Relaxed crystal structures

MnFe2B2 (P4/mbm), relaxed in r2SCAN:
{"group": "P4/mbm", "cell": {"a": 5.539, "c": 2.912}, "sites": [["Fe", "4g", 0.1739, 0.6739, 0], ["Mn", "2b", 0, 0, 0.5], ["B", "4h", 0.3846, 0.8846, 0.5]]}
